Relaxed crystal structures

Cu2MgSiTe4 (R-3m), relaxed in r2SCAN+rVV10:
{"group": "R-3m", "cell": {"a": 3.999, "c": 38.763}, "sites": [["Cu", "6c", 0, 0, 0.0814], ["Mg", "3a", 0, 0, 0], ["Si", "3b", 0, 0, 0.5], ["Te", "6c", 0, 0, 0.2082], ["Te", "6c", 0, 0, 0.3793]]}

Cu2MgSiTe4 (C2/m), relaxed in r2SCAN+rVV10:
{"group": "C2/m", "cell": {"a": 13.727, "b": 8.399, "c": 7.154, "beta": 82.91}, "sites": [["Mg", "2a", 0, 0, 0], ["Mg", "2b", 0, 0.5, 0], ["Si", "4i", 0.3317, 0, 0.6192], ["Cu", "8j", 0.0806, 0.2804, 0.5768], ["Te", "4i", 0.3248, 0, 0.2637], ["Te", "4i", 0.8561, 0, 0.3119], ["Te", "8j", 0.0978, 0.2597, 0.2103]]}

Li2MgSiTe4 (C2/m), relaxed in r2SCAN+rVV10:
{"group": "C2/m", "cell": {"a": 13.115, "b": 10.364, "c": 6.799, "beta": 88.8}, "sites": [["Mg", "2a", 0, 0, 0], ["Mg", "2b", 0, 0.5, 0], ["Si", "4i", 0.3124, 0, 0.635], ["Li", "8j", 0.0924, 0.2739, 0.6344], ["Te", "4i", 0.3109, 0, 0.2669], ["Te", "4i", 0.8845, 0, 0.3306], ["Te", "8j", 0.1111, 0.3008, 0.2186]]}

Cu2MgSiTe4 (C2), relaxed in r2SCAN+rVV10:
{"group": "C2", "cell": {"a": 18.011, "b": 6.003, "c": 36.498, "beta": 89.66}, "sites": [["Si", "2a", 0, 0, 0], ["Cu", "4c", 0.3336, 0.0281, -0.0002], ["Si", "4c", 0.1674, 0.0001, 0.0792], ["Cu", "4c", 0.5012, 0.0276, 0.079], ["Cu", "4c", 0.8338, 0.028, 0.0793], ["Si", "4c", 0.3349, -0.0001, 0.1582], ["Cu", "4c", 0.6686, 0.0281, 0.1583], ["Cu", "4c", 0.0009, 0.0262, 0.1586], ["Si", "4c", 0.5012, -0.0034, 0.2374], ["Cu", "4c", 0.8359, 0.0298, 0.2374], ["Cu", "4c", 0.1691, 0.031, 0.2376], ["Si", "4c", 0.6697, 0.0095, 0.3161], ["Cu", "4c", 0.0025, 0.0167, 0.3164], ["Cu", "4c", 0.3374, 0.0338, 0.3166], ["Mg", "4c", 0.1688, 0.0201, 0.4047], ["Mg", "4c", 0.4997, 0.0372, 0.4044], ["Mg", "4c", 0.8347, 0.0158, 0.4041], ["Mg", "2b", 0, 0.0296, 0.5], ["Mg", "4c", 0.3341, 0.0218, 0.4996], ["Te", "4c", 0.0838, 0.2717, 0.0396], ["Te", "4c", 0.4159, 0.2697, 0.0403], ["Te", "4c", 0.7515, 0.2702, 0.0389], ["Te", "4c", 0.2512, 0.2725, 0.1188], ["Te", "4c", 0.5833, 0.2693, 0.1195], ["Te", "4c", 0.919, 0.2694, 0.118], ["Te", "4c", 0.0859, 0.2694, 0.197], ["Te", "4c", 0.418, 0.2716, 0.1981], ["Te", "4c", 0.7509, 0.2712, 0.1987], ["Te", "4c", 0.2534, 0.2736, 0.2766], ["Te", "4c", 0.5855, 0.2712, 0.2761], ["Te", "4c", 0.9183, 0.2677, 0.2783], ["Te", "4c", 0.0846, 0.2712, 0.3562], ["Te", "4c", 0.4185, 0.2778, 0.3571], ["Te", "4c", 0.7509, 0.2723, 0.3542], ["Te", "4c", 0.25, 0.2725, 0.4525], ["Te", "4c", 0.5844, 0.276, 0.4528], ["Te", "4c", 0.9173, 0.2743, 0.4513]]}

Cu2MgSiTe4 (Pnma), relaxed in r2SCAN+rVV10:
{"group": "Pnma", "cell": {"a": 14.632, "b": 8.676, "c": 6.914}, "sites": [["Cu", "8d", 0.1609, 0.5001, 0.3631], ["Mg", "4c", 0.4267, 0.75, 0.1439], ["Si", "4c", 0.4169, 0.25, 0.3474], ["Te", "8d", 0.3271, 0.0182, 0.2313], ["Te", "4c", 0.0858, 0.25, 0.2306], ["Te", "4c", 0.103, 0.75, 0.2155]]}
